Relaxed structures: P4/mmm TiAlN2(001) [rock salt (100)] on Fddd Sc2Se3(111)

9 cells of TiAlN2(001) on 1 of Sc2Se3(111), with [120] along [1-10]; the film is strained by +3.4% and −0.4% in the plane and −0.8% along its normal. The learned potential PET-MAD placed the film on the substrate, for up to three pairs of terminations. DFT then relaxed up to 6 Å on each side of the interface, with the rest of the substrate held and the rest of the film rigid, and the same atoms of each slab alone.

The interface (27 Al, 54 N, 32 Sc, 48 Se and 27 Ti atoms), relaxed in r2SCAN+rVV10:
188
Lattice="6.6451 0 0 2.224 11.9215 0 0 0 50.4" pbc="T T F"
Se 8.209 8.725 6.842
Se 0.132 0.542 7.974
Sc 7.842 6.743 8.26
Se 3.324 2.433 8.502
Se 6.705 4.423 8.94
Sc 8.052 10.232 8.914
Se 3.418 6.228 9.48
Sc 2.161 0.399 9.619
Sc 5.54 2.014 9.809
Se 6.701 8.085 10.12
Sc 2.311 3.925 10.434
Se 3.438 9.906 10.526
Se 6.732 11.683 10.837
Sc 5.628 5.764 11.012
Se 1.059 1.731 11.52
Sc 2.294 7.62 11.538
Se 4.495 3.55 11.943
Se 1.191 5.362 12.476
Sc 2.241 11.355 12.484
Se 4.456 7.177 12.997
Se 7.844 9.093 13.49
Sc 3.377 4.922 13.992
Se 4.477 10.905 14.015
Se 5.584 0.799 14.53
Sc 3.377 8.654 15.01
Se 2.262 2.707 15.05
Se 5.576 4.532 15.527
Sc 6.699 10.471 15.505
Sc 1.153 0.418 16.015
Se 2.297 6.36 15.995
Sc 4.475 2.281 16.522
Se 5.554 8.261 16.542
Sc 1.153 4.15 17.032
Se 2.276 10.089 17.01
Sc 4.475 5.967 17.527
Se 5.59 11.914 17.487
Se 6.688 1.901 18.007
Se 3.374 3.716 18.522
Sc 4.475 9.698 18.545
Se 6.653 5.528 19.047
Se 3.396 7.443 19.54
Sc 5.574 3.273 20.043
Se 6.675 9.256 20.065
Se 3.36 11.071 20.581
Se 4.459 1.057 21.101
Sc 5.574 7.005 21.06
Se 1.128 2.883 21.578
Sc 2.251 8.821 21.556
Se 4.494 4.711 22.045
Sc 5.574 10.69 22.065
Sc 6.672 0.631 22.573
Se 7.751 6.611 22.593
Sc 3.349 2.501 23.082
Se 4.473 8.439 23.06
Se 7.787 10.265 23.537
Sc 6.672 4.317 23.578
Se 2.24 0.251 24.057
Se 5.571 2.066 24.573
Sc 6.672 8.049 24.595
Se 2.205 3.878 25.098
Se 5.593 5.794 25.591
Sc 1.135 1.605 26
Se 2.237 7.618 26.168
Se 5.557 9.439 26.674
Sc 1.118 5.374 27.062
Se 2.306 11.239 27.091
Sc 4.449 7.187 27.619
Se 3.301 1.254 27.705
Se 6.523 3.006 27.897
Sc 7.774 9.065 28.166
Se 3.354 4.896 28.704
Sc 4.501 10.884 28.683
Sc 5.598 0.69 28.923
Se 6.651 6.902 29.086
Sc 1.915 2.765 29.434
Se 3.325 8.607 29.782
Se 6.654 10.615 30.247
Sc 2.174 6.342 30.53
Se 1.119 0.493 30.582
Se 7.064 4.337 30.919
N 2.829 6.577 32.983
Ti 6.318 3.292 33.145
Ti 7.481 5.833 33.106
Ti 4.814 7.285 33.149
Ti 2.11 8.613 33.082
Ti 6.058 9.947 33.089
Ti 3.346 11.276 33.112
Ti 5.062 0.641 33.196
Ti 2.32 1.958 33.211
N 4.321 2.637 33.188
Ti 3.588 4.586 33.207
N 6.762 7.933 33.156
N 4.082 9.271 33.173
N 8.035 10.59 33.231
N 5.323 11.916 33.247
N 0.365 1.337 33.331
N 5.507 5.298 33.309
N 1.655 3.921 33.445
N 5.051 0.654 35.232
Al 4.332 2.628 35.226
N 3.584 4.66 35.249
Al 5.551 5.286 35.243
N 7.536 5.991 35.234
Al 2.817 6.623 35.179
N 4.773 7.295 35.195
Al 6.797 7.934 35.162
N 2.115 8.568 35.174
Al 4.081 9.268 35.176
N 6.056 9.912 35.196
Al 8.031 10.57 35.2
N 3.35 11.226 35.22
Al 5.31 11.894 35.222
Al 0.376 1.317 35.26
N 2.39 1.946 35.258
N 6.257 3.307 35.263
Al 1.61 3.976 35.308
Ti 5.054 0.648 37.293
N 0.385 1.31 37.307
Ti 2.367 1.961 37.302
N 4.319 2.64 37.321
Ti 6.272 3.299 37.309
N 1.611 3.968 37.315
Ti 3.59 4.639 37.302
N 5.555 5.299 37.309
Ti 7.519 5.978 37.301
N 2.844 6.619 37.316
Ti 4.806 7.288 37.283
N 6.783 7.943 37.296
Ti 2.113 8.595 37.28
N 4.078 9.262 37.298
Ti 6.053 9.913 37.282
N 8.02 10.58 37.294
Ti 3.345 11.236 37.292
N 5.314 11.898 37.312
N 5.057 0.652 39.369
Al 0.382 1.315 39.369
N 2.351 1.977 39.369
Al 4.32 2.639 39.369
N 6.29 3.302 39.369
Al 1.614 3.964 39.369
N 3.583 4.626 39.369
Al 5.553 5.288 39.369
N 7.522 5.951 39.369
Al 2.847 6.613 39.369
N 4.816 7.275 39.369
Al 6.785 7.938 39.369
N 2.11 8.6 39.369
Al 4.079 9.262 39.369
N 6.049 9.925 39.369
Al 8.018 10.587 39.369
N 3.342 11.249 39.369
Al 5.312 11.912 39.369
Ti 5.057 0.653 41.433
N 0.381 1.315 41.424
Ti 2.351 1.977 41.433
N 4.319 2.64 41.424
Ti 6.29 3.302 41.433
N 1.613 3.964 41.424
Ti 3.584 4.627 41.433
N 5.552 5.289 41.424
Ti 7.522 5.951 41.433
N 2.846 6.613 41.424
Ti 4.816 7.276 41.433
N 6.785 7.938 41.424
Ti 2.11 8.6 41.433
N 4.078 9.263 41.424
Ti 6.049 9.925 41.433
N 8.017 10.587 41.424
Ti 3.343 11.25 41.433
N 5.311 11.912 41.424
Al 0.384 1.316 43.479
Al 4.322 2.64 43.479
Al 1.616 3.965 43.479
Al 5.555 5.289 43.479
Al 2.849 6.614 43.479
Al 6.787 7.939 43.479
Al 4.081 9.263 43.479
Al 8.02 10.588 43.479
Al 5.314 11.912 43.479
N 5.052 0.656 43.566
N 2.345 1.98 43.566
N 6.284 3.305 43.566
N 3.578 4.63 43.566
N 7.517 5.954 43.566
N 4.811 7.279 43.566
N 2.104 8.603 43.566
N 6.043 9.928 43.566
N 3.337 11.252 43.566

The strained slab of P4/mmm TiAlN2(001) [rock salt (100)] alone (27 Al, 54 N and 27 Ti atoms), relaxed in r2SCAN+rVV10:
108
Lattice="6.6451 0 0 2.224 11.9215 0 0 0 24" pbc="T T F"
N 3.099 0.005 6.795
Ti 5.068 0.666 6.831
N 0.392 1.329 6.795
Ti 2.362 1.991 6.831
N 4.331 2.654 6.795
Ti 6.301 3.316 6.831
N 1.625 3.978 6.795
Ti 3.594 4.641 6.831
N 5.564 5.303 6.795
Ti 7.533 5.965 6.831
N 2.857 6.628 6.795
Ti 4.827 7.29 6.831
N 6.796 7.952 6.795
Ti 2.12 8.614 6.831
N 4.09 9.277 6.795
Ti 6.059 9.939 6.831
N 8.029 10.602 6.795
Ti 3.353 11.264 6.831
Al 3.099 0.004 8.842
N 5.068 0.667 8.833
Al 0.393 1.329 8.842
N 2.362 1.991 8.833
Al 4.332 2.653 8.842
N 6.301 3.316 8.833
Al 1.625 3.978 8.842
N 3.594 4.64 8.833
Al 5.564 5.303 8.842
N 7.533 5.965 8.833
Al 2.858 6.627 8.842
N 4.827 7.29 8.833
Al 6.797 7.952 8.842
N 2.121 8.614 8.833
Al 4.09 9.276 8.842
N 6.059 9.939 8.833
Al 8.029 10.601 8.842
N 3.353 11.264 8.833
N 3.099 0.004 10.906
Ti 5.068 0.666 10.909
N 0.393 1.329 10.907
Ti 2.362 1.991 10.909
N 4.332 2.653 10.906
Ti 6.301 3.315 10.909
N 1.625 3.978 10.907
Ti 3.595 4.64 10.909
N 5.564 5.302 10.906
Ti 7.534 5.965 10.909
N 2.858 6.627 10.906
Ti 4.827 7.289 10.909
N 6.797 7.952 10.906
Ti 2.121 8.614 10.909
N 4.09 9.276 10.906
Ti 6.06 9.938 10.909
N 8.029 10.601 10.906
Ti 3.354 11.263 10.909
Al 3.099 0.004 12.979
N 5.069 0.666 12.979
Al 0.393 1.328 12.979
N 2.362 1.99 12.979
Al 4.332 2.653 12.979
N 6.301 3.315 12.979
Al 1.626 3.977 12.979
N 3.595 4.64 12.979
Al 5.564 5.302 12.979
N 7.534 5.964 12.979
Al 2.858 6.627 12.979
N 4.828 7.289 12.979
Al 6.797 7.951 12.979
N 2.121 8.614 12.979
Al 4.091 9.276 12.979
N 6.06 9.938 12.979
Al 8.03 10.601 12.979
N 3.354 11.263 12.979
N 3.099 0.004 15.033
Ti 5.069 0.666 15.043
N 0.392 1.329 15.033
Ti 2.363 1.991 15.043
N 4.331 2.653 15.033
Ti 6.301 3.315 15.043
N 1.625 3.978 15.033
Ti 3.595 4.64 15.043
N 5.564 5.302 15.033
Ti 7.534 5.965 15.043
N 2.857 6.627 15.033
Ti 4.828 7.289 15.043
N 6.796 7.952 15.033
Ti 2.122 8.614 15.043
N 4.09 9.276 15.033
Ti 6.06 9.938 15.043
N 8.029 10.601 15.033
Ti 3.354 11.263 15.043
Al 3.101 0.004 17.088
Al 0.395 1.329 17.088
Al 4.334 2.654 17.088
Al 1.628 3.978 17.088
Al 5.567 5.303 17.088
Al 2.86 6.628 17.088
Al 6.799 7.952 17.088
Al 4.093 9.277 17.088
Al 8.032 10.601 17.088
N 5.063 0.669 17.175
N 2.357 1.994 17.175
N 6.296 3.318 17.175
N 3.59 4.643 17.175
N 7.528 5.968 17.175
N 4.822 7.292 17.175
N 2.116 8.617 17.175
N 6.055 9.941 17.175
N 3.349 11.266 17.175

The interface (27 Al, 54 N, 32 Sc, 48 Se and 27 Ti atoms), relaxed in r2SCAN+rVV10:
188
Lattice="6.6451 0 0 2.224 11.9215 0 0 0 50.4" pbc="T T F"
Se 8.209 8.725 6.933
Se 0.132 0.542 8.065
Sc 7.842 6.743 8.351
Se 3.324 2.433 8.593
Se 6.705 4.423 9.031
Sc 8.052 10.232 9.005
Se 3.418 6.228 9.571
Sc 2.161 0.399 9.71
Sc 5.54 2.014 9.9
Se 6.701 8.085 10.211
Sc 2.311 3.925 10.525
Se 3.438 9.906 10.617
Se 6.732 11.683 10.928
Sc 5.628 5.764 11.103
Se 1.059 1.731 11.611
Sc 2.294 7.62 11.629
Se 4.495 3.55 12.034
Se 1.191 5.362 12.567
Sc 2.241 11.355 12.575
Se 4.456 7.177 13.088
Se 7.844 9.093 13.581
Sc 3.377 4.922 14.084
Se 4.477 10.905 14.106
Se 5.584 0.799 14.621
Se 2.262 2.707 15.141
Sc 3.377 8.654 15.101
Se 5.576 4.532 15.618
Sc 6.699 10.471 15.596
Sc 1.153 0.418 16.106
Se 2.297 6.36 16.086
Sc 4.475 2.281 16.614
Se 5.554 8.261 16.634
Sc 1.153 4.15 17.123
Se 2.276 10.089 17.101
Sc 4.475 5.967 17.618
Se 5.59 11.914 17.578
Se 6.688 1.901 18.098
Se 3.374 3.716 18.614
Sc 4.475 9.698 18.636
Se 6.653 5.528 19.139
Se 3.396 7.443 19.631
Sc 5.574 3.273 20.134
Se 6.675 9.256 20.156
Se 3.36 11.071 20.672
Se 4.459 1.057 21.192
Sc 5.574 7.005 21.151
Sc 2.251 8.821 21.647
Se 1.128 2.883 21.669
Se 4.494 4.711 22.136
Sc 5.574 10.69 22.156
Sc 6.672 0.631 22.664
Se 7.751 6.611 22.684
Sc 3.349 2.501 23.174
Se 4.473 8.439 23.151
Se 7.787 10.265 23.628
Sc 6.672 4.317 23.669
Se 2.24 0.251 24.149
Se 5.571 2.066 24.664
Sc 6.672 8.049 24.686
Se 2.205 3.878 25.189
Se 5.593 5.794 25.682
Sc 1.122 1.616 26.09
Se 2.235 7.589 26.225
Se 5.532 9.416 26.707
Se 2.236 11.241 27.093
Sc 1.121 5.36 27.153
Sc 4.437 7.16 27.689
Se 3.241 1.317 27.83
Se 6.493 3.018 28.017
Sc 7.755 9.049 28.193
Sc 4.449 10.882 28.643
Se 3.295 4.9 28.9
Sc 5.542 0.658 28.96
Se 6.657 6.886 29.167
Sc 1.82 2.782 29.612
Se 3.328 8.613 29.733
Se 6.562 10.546 30.249
Se 1.03 0.393 30.564
Sc 2.163 6.457 30.681
Se 6.814 4.409 31.095
N 2.502 6.906 32.81
Al 6.016 10.004 32.874
Al 7.123 6.247 33.048
Al 3.325 11.26 33.016
Al 6.572 2.976 33.05
N 6.579 8.105 33.09
N 4.019 9.373 33.129
N 4.565 2.505 33.157
N 1.996 3.593 33.217
Al 3.786 4.293 33.237
N 5.18 5.616 33.186
Al 4.614 7.462 33.167
Al 1.996 8.753 33.18
N 8.013 10.616 33.183
N 5.385 11.895 33.21
Al 5.127 0.583 33.306
N 0.462 1.188 33.3
Al 2.517 1.785 33.325
Ti 1.645 3.96 35.12
N 7.475 5.963 35.082
Ti 2.759 6.629 35.144
N 6.355 3.305 35.227
Ti 5.537 5.323 35.16
Ti 6.705 7.994 35.232
N 2.071 8.608 35.246
Ti 4.066 9.312 35.248
N 5.094 0.624 35.339
Ti 0.448 1.27 35.324
Ti 4.435 2.602 35.311
N 3.599 4.614 35.281
N 4.739 7.327 35.284
Ti 8.015 10.571 35.296
Ti 5.333 11.827 35.314
N 2.43 1.921 35.356
N 6.042 9.924 35.367
N 3.35 11.235 35.36
Al 2.378 1.977 37.339
Al 6.329 3.328 37.329
N 1.621 3.978 37.316
Al 3.573 4.643 37.291
N 5.561 5.302 37.317
Al 7.511 5.955 37.325
N 2.808 6.61 37.297
Al 4.787 7.276 37.303
N 6.785 7.92 37.34
Al 2.102 8.575 37.323
Al 5.079 0.641 37.365
N 0.4 1.315 37.383
N 4.364 2.638 37.362
N 4.061 9.248 37.36
Al 6.054 9.907 37.37
N 8.026 10.571 37.376
Al 3.352 11.222 37.374
N 5.332 11.898 37.384
N 5.062 0.649 39.421
Ti 0.387 1.311 39.421
N 2.356 1.973 39.421
Ti 4.325 2.635 39.421
N 6.295 3.298 39.421
Ti 1.619 3.96 39.421
N 3.589 4.622 39.421
Ti 5.558 5.285 39.421
N 7.527 5.947 39.421
Ti 2.852 6.609 39.421
N 4.821 7.272 39.421
Ti 6.791 7.934 39.421
N 2.115 8.596 39.421
Ti 4.084 9.259 39.421
N 6.054 9.921 39.421
Ti 8.023 10.583 39.421
N 3.348 11.245 39.421
Ti 5.317 11.908 39.421
Al 5.063 0.648 41.481
N 0.385 1.312 41.481
Al 2.357 1.973 41.481
N 4.324 2.636 41.481
Al 6.296 3.297 41.481
N 1.617 3.961 41.481
Al 3.589 4.622 41.481
N 5.556 5.286 41.481
Al 7.528 5.947 41.481
N 2.85 6.61 41.481
Al 4.822 7.271 41.481
N 6.789 7.935 41.481
Al 2.116 8.596 41.481
N 4.082 9.26 41.481
Al 6.054 9.92 41.481
N 8.021 10.584 41.481
Al 3.348 11.245 41.481
N 5.315 11.909 41.481
N 5.058 0.648 43.508
Ti 0.382 1.31 43.47
N 2.352 1.973 43.508
Ti 4.321 2.635 43.47
N 6.29 3.297 43.508
Ti 1.615 3.959 43.47
N 3.584 4.622 43.508
Ti 5.553 5.284 43.47
N 7.523 5.947 43.508
Ti 2.847 6.608 43.47
N 4.817 7.271 43.508
Ti 6.786 7.933 43.47
N 2.111 8.596 43.508
Ti 4.08 9.257 43.47
N 6.049 9.921 43.508
Ti 8.018 10.582 43.47
N 3.343 11.245 43.508
Ti 5.312 11.907 43.47

The strained slab of P4/mmm TiAlN2(001) [rock salt (100)] alone (27 Al, 54 N and 27 Ti atoms), relaxed in r2SCAN+rVV10:
108
Lattice="6.6451 0 0 2.224 11.9215 0 0 0 24" pbc="T T F"
N 0.384 1.308 6.791
N 4.323 2.634 6.791
N 1.617 3.958 6.79
N 5.555 5.282 6.791
N 2.849 6.607 6.791
N 6.788 7.931 6.791
N 4.082 9.256 6.791
N 8.02 10.581 6.791
N 5.314 11.905 6.791
Al 5.06 0.645 6.903
Al 2.354 1.97 6.903
Al 6.293 3.294 6.903
Al 3.587 4.619 6.903
Al 7.525 5.944 6.903
Al 4.819 7.268 6.903
Al 2.113 8.593 6.903
Al 6.052 9.917 6.903
Al 3.346 11.242 6.903
N 5.06 0.646 8.931
Ti 0.384 1.308 8.927
N 2.353 1.97 8.932
Ti 4.323 2.633 8.927
N 6.292 3.295 8.931
Ti 1.617 3.957 8.927
N 3.586 4.62 8.931
Ti 5.555 5.282 8.927
N 7.525 5.944 8.931
Ti 2.849 6.606 8.927
N 4.819 7.269 8.931
Ti 6.788 7.931 8.927
N 2.112 8.594 8.931
Ti 4.082 9.256 8.927
N 6.051 9.918 8.931
Ti 8.021 10.58 8.927
N 3.345 11.243 8.931
Ti 5.314 11.905 8.927
Al 5.06 0.646 11.006
N 0.384 1.308 11.011
Al 2.354 1.97 11.006
N 4.323 2.633 11.011
Al 6.293 3.295 11.006
N 1.617 3.957 11.011
Al 3.586 4.619 11.006
N 5.556 5.282 11.011
Al 7.525 5.944 11.006
N 2.849 6.606 11.011
Al 4.819 7.269 11.006
N 6.788 7.931 11.011
Al 2.113 8.593 11.006
N 4.082 9.256 11.011
Al 6.051 9.918 11.006
N 8.021 10.58 11.011
Al 3.345 11.242 11.006
N 5.314 11.905 11.011
N 5.06 0.646 13.084
Ti 0.384 1.308 13.084
N 2.354 1.97 13.084
Ti 4.323 2.632 13.084
N 6.293 3.295 13.084
Ti 1.617 3.957 13.084
N 3.586 4.619 13.084
Ti 5.556 5.282 13.084
N 7.525 5.944 13.084
Ti 2.849 6.606 13.084
N 4.819 7.269 13.084
Ti 6.788 7.931 13.084
N 2.113 8.593 13.084
Ti 4.082 9.256 13.084
N 6.051 9.918 13.084
Ti 8.021 10.58 13.084
N 3.345 11.242 13.084
Ti 5.315 11.905 13.084
Al 5.061 0.645 15.145
N 0.382 1.309 15.144
Al 2.354 1.97 15.145
N 4.321 2.633 15.144
Al 6.293 3.294 15.145
N 1.615 3.958 15.144
Al 3.587 4.619 15.145
N 5.554 5.283 15.144
Al 7.526 5.944 15.145
N 2.848 6.607 15.144
Al 4.82 7.268 15.145
N 6.786 7.932 15.144
Al 2.113 8.593 15.145
N 4.08 9.257 15.144
Al 6.052 9.917 15.145
N 8.019 10.581 15.144
Al 3.346 11.242 15.145
N 5.313 11.906 15.144
Ti 0.38 1.307 17.134
Ti 4.318 2.631 17.134
Ti 1.612 3.956 17.134
Ti 5.551 5.281 17.134
Ti 2.845 6.605 17.134
Ti 6.784 7.93 17.134
Ti 4.077 9.255 17.134
Ti 8.016 10.579 17.134
Ti 5.31 11.904 17.134
N 5.056 0.645 17.172
N 2.349 1.97 17.172
N 6.288 3.294 17.172
N 3.582 4.619 17.172
N 7.521 5.944 17.172
N 4.814 7.268 17.172
N 2.108 8.593 17.172
N 6.047 9.918 17.172
N 3.341 11.242 17.172
